Relaxed structures from a DFT study of a CuInP2S6-type monolayer of CuInP2S6; at -4% biaxial strain

They can include metastable forms, forms that only their symmetry keeps from distorting, and reference structures, such as a clean host or a free molecule. Many lattices were held, and may come from another functional.

A free-standing sheet (1 Cu, 1 In, 2 P and 6 S atoms), relaxed in r2SCAN+rVV10:
10
Lattice="5.0603 -2.9216 0 5.0603 2.9216 0 0 0 18" pbc="T T F"
S 4.914 -0.999 7.289
S 1.736 -0.836 7.287
S 3.467 1.835 7.289
P 5.059 -2.921 7.826
In 6.747 0 8.742
P 0.001 0 10.069
Cu 3.375 -0.001 10.342
S 6.62 -1.805 10.716
S 8.375 0.79 10.719
S 5.25 1.014 10.718

A free-standing sheet (1 Cu, 1 In, 2 P and 6 S atoms), relaxed in r2SCAN+rVV10:
10
Lattice="5.0603 -2.9216 0 5.0603 2.9216 0 0 0 18" pbc="T T F"
S 4.992 -0.984 7.334
S 1.712 -0.909 7.334
S 3.418 1.894 7.334
P 0 0 7.881
Cu 3.369 0 9
In 6.748 0 9
P 0 0 10.119
S 3.418 -1.894 10.666
S 1.712 0.909 10.666
S 4.992 0.984 10.666

A free-standing sheet (1 Cu, 1 In, 2 P and 6 S atoms), relaxed in r2SCAN+rVV10 while held at one point of the path of reversal:
10
Lattice="5.0603 -2.9216 0 5.0603 2.9216 0 0 0 18" pbc="T T F"
S 4.989 -0.984 7.335
S 1.708 -0.909 7.333
S 3.414 1.893 7.335
P 5.058 2.921 7.881
Cu 3.392 -0.005 9.001
In 6.746 0 9.001
P 5.059 -2.92 10.119
S 3.415 -1.891 10.664
S 1.71 0.91 10.666
S 4.99 0.987 10.668

A free-standing sheet (1 Cu, 1 In, 2 P and 6 S atoms), relaxed in r2SCAN with the lattice free:
10
Lattice="5.2952 -3.0572 0 5.2952 3.0572 0 0 0 18" pbc="T T F"
S 5.225 -1.112 7.343
S 1.719 -0.911 7.343
S 3.646 2.024 7.343
P 0 0 7.869
In 7.06 0 8.782
P 0 0 10.1
Cu 3.53 0 10.419
S 6.92 -1.958 10.707
S 8.826 0.858 10.707
S 5.434 1.1 10.707

A free-standing sheet (1 Cu, 1 In, 2 P and 6 S atoms), relaxed in r2SCAN:
10
Lattice="5.0834 -2.9349 0 5.0834 2.9349 0 0 0 18" pbc="T T F"
S 4.946 -1.011 7.288
S 1.732 -0.843 7.286
S 3.485 1.856 7.287
P 5.082 -2.934 7.826
In 6.778 0 8.74
P 0.001 0 10.072
Cu 3.39 -0.001 10.39
S 6.646 -1.817 10.718
S 8.419 0.792 10.721
S 5.272 1.024 10.719

A free-standing sheet (1 Cu, 1 In, 2 P and 6 S atoms), relaxed in r2SCAN:
10
Lattice="5.0834 -2.9349 0 5.0834 2.9349 0 0 0 18" pbc="T T F"
S 5.016 -0.997 7.337
S 1.711 -0.912 7.337
S 3.436 1.907 7.337
P 5.082 2.934 7.882
Cu 3.398 0 9
In 6.777 0 9
P 5.082 -2.934 10.118
S 3.436 -1.907 10.663
S 1.711 0.912 10.663
S 5.016 0.997 10.663

A free-standing sheet (1 Cu, 1 In, 2 P and 6 S atoms), relaxed in r2SCAN while held at one point of the path of reversal:
10
Lattice="5.0834 -2.9349 0 5.0834 2.9349 0 0 0 18" pbc="T T F"
S 5.014 -0.996 7.337
S 1.709 -0.912 7.336
S 3.434 1.908 7.338
P 10.164 -0.001 7.882
Cu 3.409 -0.007 9.001
In 6.777 0.001 9.001
P 5.082 -2.933 10.118
S 3.436 -1.906 10.662
S 1.71 0.913 10.663
S 5.015 0.998 10.664

A free-standing sheet (1 Cu, 1 In, 2 P and 6 S atoms), relaxed in PBEsol:
10
Lattice="5.0285 -2.9032 0 5.0285 2.9032 0 0 0 18" pbc="T T F"
S 4.844 -0.973 7.29
S 1.763 -0.807 7.288
S 3.448 1.778 7.291
P -0.001 0 7.823
In 6.704 0 8.715
P 0.001 0 10.069
Cu 3.353 0 10.376
S 6.585 -1.764 10.717
S 8.294 0.777 10.719
S 5.238 0.987 10.717

A free-standing sheet (1 Cu, 1 In, 2 P and 6 S atoms), relaxed in PBEsol:
10
Lattice="5.0285 -2.9032 0 5.0285 2.9032 0 0 0 18" pbc="T T F"
S 4.925 -1.066 7.219
S 6.676 1.909 7.283
S 3.328 1.731 7.443
P 4.991 2.833 7.877
Cu 3.796 0 9
In 6.65 0 9
P 4.991 -2.833 10.123
S 3.328 -1.731 10.557
S 6.676 -1.909 10.717
S 4.925 1.066 10.781

A free-standing sheet (1 Cu, 1 In, 2 P and 6 S atoms), relaxed in PBEsol:
10
Lattice="5.0285 -2.9032 0 5.0285 2.9032 0 0 0 18" pbc="T T F"
S 4.937 -0.956 7.338
S 1.732 -0.895 7.338
S 3.387 1.851 7.338
P 0 0 7.88
Cu 3.352 0 9
In 6.705 0 9
P 0 0 10.12
S 3.387 -1.851 10.662
S 1.732 0.895 10.662
S 4.937 0.956 10.662

A free-standing sheet (1 Cu, 1 In, 2 P and 6 S atoms), relaxed in PBEsol while held at one point of the path of reversal:
10
Lattice="5.0285 -2.9032 0 5.0285 2.9032 0 0 0 18" pbc="T T F"
S 4.936 -0.955 7.339
S 1.73 -0.894 7.338
S 3.385 1.851 7.338
P 10.055 0 7.88
Cu 3.362 -0.003 9
In 6.705 0.001 9
P 5.028 -2.903 10.121
S 3.387 -1.851 10.664
S 1.732 0.895 10.661
S 4.937 0.955 10.662

A free-standing sheet (1 Cu, 1 In, 2 P and 6 S atoms), relaxed in LDA:
10
Lattice="4.9763 -2.873 0 4.9763 2.873 0 0 0 18" pbc="T T F"
S 4.777 -0.95 7.299
S 1.764 -0.791 7.299
S 3.409 1.738 7.302
P -0.001 0 7.825
In 6.634 0 8.707
P 0 0.001 10.062
Cu 3.318 0.001 10.386
S 6.521 -1.734 10.706
S 8.196 0.768 10.707
S 5.191 0.967 10.706

A free-standing sheet (1 Cu, 1 In, 2 P and 6 S atoms), relaxed in LDA:
10
Lattice="4.9763 -2.873 0 4.9763 2.873 0 0 0 18" pbc="T T F"
S 4.866 -1.043 7.228
S 6.624 1.89 7.292
S 3.286 1.7 7.453
P 4.94 2.803 7.88
Cu 3.752 0 9
In 6.579 0 9
P 4.94 -2.803 10.12
S 3.286 -1.7 10.547
S 6.624 -1.89 10.708
S 4.866 1.043 10.772

A free-standing sheet (1 Cu, 1 In, 2 P and 6 S atoms), relaxed in LDA:
10
Lattice="4.9763 -2.873 0 4.9763 2.873 0 0 0 18" pbc="T T F"
S 1.73 -0.885 7.348
S 4.877 -0.933 7.348
S 3.345 1.817 7.348
P 0 0 7.883
Cu 3.317 0 9
In 6.635 0 9
P 0 0 10.117
S 3.345 -1.817 10.652
S 1.73 0.885 10.652
S 4.877 0.933 10.652

A free-standing sheet (1 Cu, 1 In, 2 P and 6 S atoms), relaxed in LDA while held at one point of the path of reversal:
10
Lattice="4.9763 -2.873 0 4.9763 2.873 0 0 0 18" pbc="T T F"
S 1.728 -0.884 7.348
S 4.876 -0.932 7.349
S 3.344 1.818 7.348
P 4.975 -2.873 7.884
Cu 3.323 -0.002 9
In 6.635 0.001 9
P 0 0 10.117
S 3.345 -1.818 10.654
S 1.73 0.884 10.652
S 4.877 0.932 10.652
